Relaxed structures: P-3m1 Ni2In3(01-11) on P6/mmm TiB2(10-12)

2 cells of Ni2In3(01-11) on 3 of TiB2(10-12), with [11-2-3] along [4-2-2-3]; the film is strained by +0.2% and −1.8% in the plane and +0.9% along its normal. The learned potential PET-MAD placed the film on the substrate, for up to three pairs of terminations. DFT then relaxed up to 6 Å on each side of the interface, with the rest of the substrate held and the rest of the film rigid, and the same atoms of each slab alone.

The interface (48 B, 24 In, 16 Ni and 24 Ti atoms), relaxed in r2SCAN+rVV10:
112
Lattice="3.0264 6.1514 0 -6.0529 6.1514 0 0 0 35.84" pbc="T T F"
B -3.025 4.304 6.574
B 0.001 4.304 6.574
B -3.025 10.455 6.574
B -4.539 5.074 6.861
B -1.512 5.074 6.861
B 1.514 5.074 6.861
Ti -1.513 2.868 7.278
Ti -4.54 9.019 7.278
Ti -1.513 9.019 7.278
B -4.539 6.627 7.684
B -1.513 6.627 7.684
B 1.513 6.627 7.684
B 0 1.223 8.116
B -3.027 7.374 8.116
B -0.001 7.374 8.116
Ti -3.027 5.091 8.673
Ti 0 5.091 8.673
Ti -3.027 11.242 8.673
B 0 2.712 9.104
B -3.027 8.863 9.104
B 0 8.863 9.104
B -1.514 3.469 9.556
B 1.513 3.469 9.556
B -1.514 9.621 9.556
Ti -4.54 7.293 10.006
Ti -1.514 7.293 10.006
Ti 1.513 7.293 10.006
B -4.54 4.961 10.475
B -1.513 4.961 10.475
B 1.513 4.961 10.475
B -3.027 5.706 10.928
B -0.001 5.706 10.928
B -3.027 11.858 10.928
Ti -3.026 3.369 11.38
Ti 0 3.369 11.38
Ti -3.026 9.52 11.38
B -0.003 1.042 11.843
B -3.026 7.192 11.847
B -0.002 7.191 11.849
B -1.516 1.791 12.293
B -4.54 7.94 12.284
B -1.51 7.942 12.293
Ti -4.532 5.61 12.756
Ti -1.517 5.61 12.771
Ti 1.512 5.611 12.755
B -1.52 3.275 13.22
B 1.512 3.274 13.197
B -1.507 9.427 13.222
B -3.025 4.027 13.685
B -0.009 4.024 13.66
B -3.018 10.176 13.654
Ti -0.003 1.695 14.114
Ti -3.026 7.849 14.111
Ti -0.004 7.839 14.133
B -3.024 5.507 14.644
B -0.011 5.502 14.614
B -3.018 11.658 14.582
B -4.526 6.274 15.042
B 1.511 6.252 15.029
B -1.517 6.255 15.088
Ti 1.514 3.928 15.398
Ti -1.507 3.91 15.506
Ti -1.519 10.088 15.516
B -1.504 1.611 15.955
B -4.542 7.818 15.996
B -1.517 7.793 15.988
B -3.045 8.54 16.309
B -0.009 2.362 16.393
B 0.038 8.49 16.36
Ti 0.044 0.092 16.71
Ti 0.012 6.188 16.82
Ti -3.077 6.305 16.896
Ni -1.467 1.893 18.004
In 1.874 4.299 18.111
In -1.23 8.448 18.388
Ni -4.54 4.932 18.547
In -1.895 4.341 18.662
In -5.148 7.367 19.126
Ni -2.634 6.626 19.635
Ni 0.28 3.578 19.902
In 0.139 6.241 19.954
In -3.012 9.396 20.352
In -1.221 2.105 21.204
In -4.088 5.186 21.224
Ni -1.483 4.779 21.549
Ni -4.555 7.843 21.701
In -2.05 7.242 22.204
In 0.921 4.192 22.301
Ni 0.409 6.714 22.771
Ni -2.609 9.775 22.883
In 0.033 0.177 23.198
In -2.993 3.271 23.213
In -1.098 5.202 24.357
In -4.124 8.278 24.357
Ni 1.563 4.827 24.701
Ni -1.464 7.903 24.701
In 0.998 7.323 25.332
In -2.029 10.399 25.332
Ni -2.572 3.686 25.91
Ni -5.598 6.762 25.91
In 0.065 3.291 26.28
In -2.962 6.367 26.28
In 1.994 5.276 27.422
In -1.032 8.351 27.422
Ni -1.407 1.814 27.825
Ni -4.434 4.889 27.825
In -2.087 4.197 28.666
In -5.113 7.273 28.666
Ni 0.454 3.696 28.805
Ni -2.573 6.772 28.805
In -0.009 6.305 29.3
In -3.036 9.381 29.3

The strained slab of P-3m1 Ni2In3(01-11) alone (24 In and 16 Ni atoms), relaxed in r2SCAN+rVV10:
40
Lattice="3.0264 6.1514 0 -6.0529 6.1514 0 0 0 25.6" pbc="T T F"
In 2.006 5.276 7.321
In -1.02 8.352 7.321
Ni -1.459 1.759 7.768
Ni -4.485 4.835 7.768
In -1.952 4.324 7.913
In -4.979 7.4 7.913
Ni 0.393 3.63 8.748
Ni -2.633 6.706 8.748
In 0.01 6.316 9.157
In -3.016 9.392 9.157
In -1.087 2.15 10.29
In -4.114 5.226 10.29
Ni -1.474 4.829 10.67
Ni -4.5 7.905 10.67
In 0.994 4.256 11.234
In -2.033 7.332 11.234
Ni 0.432 6.759 11.881
Ni -2.595 9.834 11.881
In 0.066 0.234 12.234
In -2.96 3.31 12.234
In -1.074 5.253 13.375
In -4.101 8.328 13.375
Ni 1.586 4.878 13.72
Ni -1.44 7.954 13.72
In 1.021 7.374 14.351
In -2.005 10.45 14.351
Ni -2.548 3.737 14.928
Ni -5.574 6.813 14.928
In 0.088 3.342 15.298
In -2.938 6.418 15.298
In 2.018 5.326 16.44
In -1.009 8.402 16.44
Ni -1.384 1.865 16.843
Ni -4.41 4.94 16.843
In -2.063 4.248 17.684
In -5.09 7.323 17.684
Ni 0.477 3.747 17.823
Ni -2.549 6.823 17.823
In 0.014 6.356 18.319
In -3.012 9.432 18.319

The interface (48 B, 24 In, 16 Ni and 24 Ti atoms), relaxed in r2SCAN+rVV10:
112
Lattice="3.0264 6.1514 0 -6.0529 6.1514 0 0 0 35.84" pbc="T T F"
Ti -0.001 0.588 6.588
Ti -3.028 6.739 6.588
Ti -0.002 6.74 6.588
B -3.026 4.386 7.024
B 0 4.386 7.024
B -3.026 10.537 7.024
B -4.539 5.12 7.273
B -1.513 5.12 7.273
B 1.514 5.12 7.273
Ti -1.514 2.854 7.881
Ti -4.541 9.005 7.881
Ti -1.514 9.005 7.881
B -4.54 6.634 8.307
B -1.514 6.634 8.307
B 1.513 6.634 8.307
B -0.001 1.237 8.764
B -3.027 7.388 8.764
B -0.001 7.388 8.764
Ti -3.026 5.062 9.267
Ti 0 5.062 9.267
Ti -3.026 11.213 9.267
B 0 2.722 9.711
B -3.027 8.873 9.711
B 0 8.873 9.711
B -1.514 3.473 10.147
B 1.513 3.473 10.147
B -1.514 9.624 10.147
Ti -4.54 7.285 10.606
Ti -1.513 7.285 10.606
Ti 1.513 7.285 10.606
B -4.54 4.958 11.073
B -1.513 4.958 11.073
B 1.513 4.958 11.073
B -3.026 5.7 11.52
B 0 5.7 11.52
B -3.026 11.851 11.52
Ti -3.029 3.363 11.979
Ti 0.001 3.363 11.986
Ti -3.027 9.513 11.987
B 0.003 1.034 12.442
B -3.026 7.183 12.447
B -0.001 7.188 12.437
B -1.51 1.785 12.888
B -4.533 7.934 12.899
B -1.516 7.935 12.89
Ti -4.534 5.6 13.365
Ti -1.513 5.596 13.359
Ti 1.515 5.595 13.351
B -1.512 3.275 13.821
B 1.518 3.271 13.831
B -1.512 9.423 13.819
B -3.024 4.025 14.276
B 0.007 4.022 14.277
B -3.027 10.174 14.282
Ti 0.001 1.685 14.705
Ti -3.019 7.829 14.744
Ti 0.003 7.824 14.699
B -0.002 5.514 15.167
B -3.022 11.67 15.185
B -3.031 5.495 15.251
B -4.53 6.264 15.623
B -1.531 6.254 15.62
B 1.519 6.286 15.586
Ti -1.491 3.926 16.094
Ti 1.524 3.918 16.13
Ti -1.519 10.055 16.068
B -1.505 1.67 16.506
B -4.537 7.773 16.485
B -1.525 7.758 16.515
B 0.014 2.38 16.942
B 0.006 8.486 16.86
B -3.043 8.502 17.012
Ni 0 6.378 17.074
In 2.923 6.167 17.834
Ni -4.686 8.167 18.5
Ni -2.815 9.938 18.516
In -3.157 3.795 18.642
In 0.639 4.508 18.865
In -2.026 7.445 18.958
Ni -1.522 5.197 19.924
In -1.007 2.426 20.136
In -4.38 5.805 20.178
In -3.116 9.78 21.105
In 0.034 6.767 21.222
Ni 0.345 4.128 21.634
Ni -2.617 7.109 21.612
In -2.139 4.607 22.268
In -5.036 7.832 22.287
Ni -1.503 2.122 22.838
Ni -4.59 5.274 22.814
In 1.881 5.58 23.193
In -1.197 8.703 23.171
In -0.038 3.656 24.358
In -3.064 6.732 24.358
Ni 0.328 0.956 24.703
Ni -2.698 4.031 24.703
In 0.893 7.687 25.334
In -2.133 10.762 25.334
Ni 1.436 5.172 25.911
Ni -1.59 8.248 25.911
In -1.2 5.567 26.281
In -4.227 8.643 26.281
In -0.103 0.507 27.423
In -3.13 3.583 27.423
Ni 0.272 7.045 27.826
Ni -2.755 10.12 27.826
In 0.951 4.662 28.667
In -2.075 7.737 28.667
Ni -1.589 5.162 28.806
Ni -4.616 8.238 28.806
In -1.126 2.553 29.302
In -4.153 5.629 29.302
